Relaxed point defects in Ni2Si3 (P63/mmc)

Each is one defect in a periodic cell, named by the atoms that it adds and removes. Nearby atoms may have rearranged, and its site needn't be the most stable one. Unless it was free, the lattice is the bulk crystal's, which may come from another functional.

Ga in place of one Ni atom (GaNi27Si42), relaxed in r2SCAN:
70
Lattice="7.3129 6.3331 0 1.8282 -9.4997 0 0 0 -11.0774" pbc="T T T"
Si 5.5 -5.275 -10.374
Si 1.835 -5.156 -10.437
Si 7.204 -2.166 -10.437
Si 1.93 0.989 -10.437
Si 5.475 1.067 -10.374
Si 7.307 4.208 -10.374
Si 3.656 -2.111 -10.347
Ni 3.676 -4.235 -9.485
Ni 7.331 -4.22 -9.489
Ni 1.807 -1.065 -9.485
Ni 5.487 -1.032 -9.485
Ni 3.645 2.125 -9.489
Ni 7.306 2.094 -9.489
Ga 1.828 -7.389 -9.441
Si 1.835 -3.168 -8.303
Si 5.483 -3.16 -8.303
Si 3.651 -0.005 -8.303
Si 5.485 3.167 -8.316
Si 3.79 -6.261 -8.107
Si 7.184 0.079 -8.107
Si 7.309 6.182 -8.107
Ni 1.828 -7.389 -7.161
Ni 3.652 -4.192 -7.103
Ni 7.273 -4.244 -7.106
Ni 1.856 -1.066 -7.103
Ni 5.461 -1.074 -7.103
Ni 3.695 2.087 -7.106
Ni 7.314 2.156 -7.106
Si 1.824 -5.27 -6.267
Si 7.308 -2.118 -6.267
Si 1.837 1.055 -6.267
Si 5.469 -5.289 -6.242
Si 3.656 -2.111 -6.223
Si 5.502 1.048 -6.242
Si 7.311 4.241 -6.242
Si 1.828 -7.389 -4.835
Si 3.654 -4.216 -4.809
Si 7.305 -4.227 -4.812
Si 1.835 -1.057 -4.809
Si 5.48 -1.061 -4.809
Si 3.665 2.106 -4.812
Si 7.313 2.121 -4.812
Ni 1.824 -5.281 -3.975
Ni 5.478 -5.281 -3.96
Ni 7.318 -2.113 -3.975
Ni 1.828 1.061 -3.975
Ni 5.491 1.052 -3.96
Ni 7.313 4.229 -3.96
Ni 3.656 -2.111 -3.938
Si 3.665 -6.329 -2.809
Si 1.827 -3.158 -2.803
Si 5.477 -3.172 -2.803
Si 3.665 -0.004 -2.803
Si 7.305 0.006 -2.809
Si 5.485 3.167 -2.807
Si 7.312 6.324 -2.809
Ni 1.836 -5.262 -1.611
Ni 5.488 -5.281 -1.596
Ni 3.656 -2.111 -1.577
Ni 7.295 -2.112 -1.611
Ni 1.838 1.041 -1.611
Ni 5.486 1.06 -1.596
Ni 7.308 4.221 -1.596
Si 1.828 -7.389 -0.85
Si 3.685 -4.213 -0.723
Si 7.317 -4.238 -0.729
Si 1.822 -1.085 -0.723
Si 5.462 -1.035 -0.723
Si 3.669 2.122 -0.729
Si 7.297 2.116 -0.729

Ga in place of one Si atom (GaNi28Si41), relaxed in r2SCAN:
70
Lattice="7.3129 6.3331 0 1.8282 -9.4997 0 0 0 -11.0774" pbc="T T T"
Si 1.828 -5.251 -10.379
Si 5.469 -5.291 -10.379
Si 3.683 -2.118 -10.379
Si 7.324 -2.111 -10.357
Si 1.826 1.052 -10.357
Si 5.488 1.058 -10.367
Si 7.314 4.231 -10.357
Ni 1.834 -7.332 -9.507
Ni 3.66 -4.22 -9.491
Ni 7.268 -4.245 -9.506
Ni 1.878 -1.083 -9.507
Ni 5.491 -1.05 -9.489
Ni 3.662 2.109 -9.489
Ni 7.312 2.114 -9.49
Si 3.662 -6.336 -8.307
Si 1.827 -3.164 -8.307
Si 5.491 -3.16 -8.307
Ga 0.004 0.002 -8.305
Si 3.656 0 -8.307
Si 7.321 0 -8.307
Si 5.488 3.173 -8.307
Ni 1.834 -7.331 -7.107
Ni 3.66 -4.22 -7.123
Ni 7.267 -4.246 -7.107
Ni 1.879 -1.084 -7.107
Ni 5.492 -1.05 -7.125
Ni 3.661 2.108 -7.124
Ni 7.312 2.115 -7.124
Si 7.324 -2.112 -6.257
Si 1.825 1.052 -6.257
Si 7.315 4.233 -6.257
Si 1.828 -5.25 -6.234
Si 5.468 -5.292 -6.234
Si 3.684 -2.118 -6.234
Si 5.488 1.058 -6.248
Si 1.833 -7.375 -4.822
Si 3.66 -4.22 -4.817
Si 7.306 -4.225 -4.822
Si 1.841 -1.06 -4.822
Si 5.5 -1.051 -4.826
Si 3.655 2.101 -4.826
Si 7.309 2.123 -4.826
Ni 7.322 -2.111 -3.952
Ni 1.827 1.053 -3.952
Ni 5.488 1.058 -3.951
Ni 7.316 4.23 -3.952
Ni 1.825 -5.262 -3.946
Ni 5.48 -5.288 -3.946
Ni 3.675 -2.11 -3.946
Si 3.646 -6.336 -2.767
Si 5.5 -3.175 -2.767
Si 1.835 -3.15 -2.767
Si 0.003 0.002 -2.768
Si 3.658 0.001 -2.769
Si 7.318 0.001 -2.768
Si 5.488 3.171 -2.769
Ni 1.826 -5.263 -1.59
Ni 5.48 -5.287 -1.589
Ni 3.674 -2.11 -1.59
Ni 7.323 -2.11 -1.584
Ni 1.827 1.053 -1.584
Ni 5.488 1.058 -1.586
Ni 7.314 4.23 -1.584
Si 1.833 -7.376 -0.714
Si 3.66 -4.22 -0.719
Si 7.306 -4.224 -0.714
Si 1.84 -1.06 -0.714
Si 5.5 -1.052 -0.711
Si 3.655 2.102 -0.711
Si 7.309 2.122 -0.711
